Relaxed crystal structures

Cu2CdSnSe4 (I-4), relaxed in r2SCAN+rVV10:
{"group": "I-4", "cell": {"a": 5.77, "c": 11.619}, "sites": [["Cu", "2a", 0, 0, 0], ["Cu", "2c", 0, 0.5, 0.25], ["Cd", "2d", 0, 0.5, 0.75], ["Sn", "2b", 0, 0, 0.5], ["Se", "8g", 0.2447, 0.2811, 0.3763]]}

Cu2CdSnSe4 (I-42m), relaxed in LDA:
{"group": "I-42m", "cell": {"a": 5.736, "c": 11.287}, "sites": [["Cu", "4d", 0, 0.5, 0.25], ["Cd", "2a", 0, 0, 0], ["Sn", "2b", 0, 0, 0.5], ["Se", "8i", 0.247, 0.247, 0.3573]]}
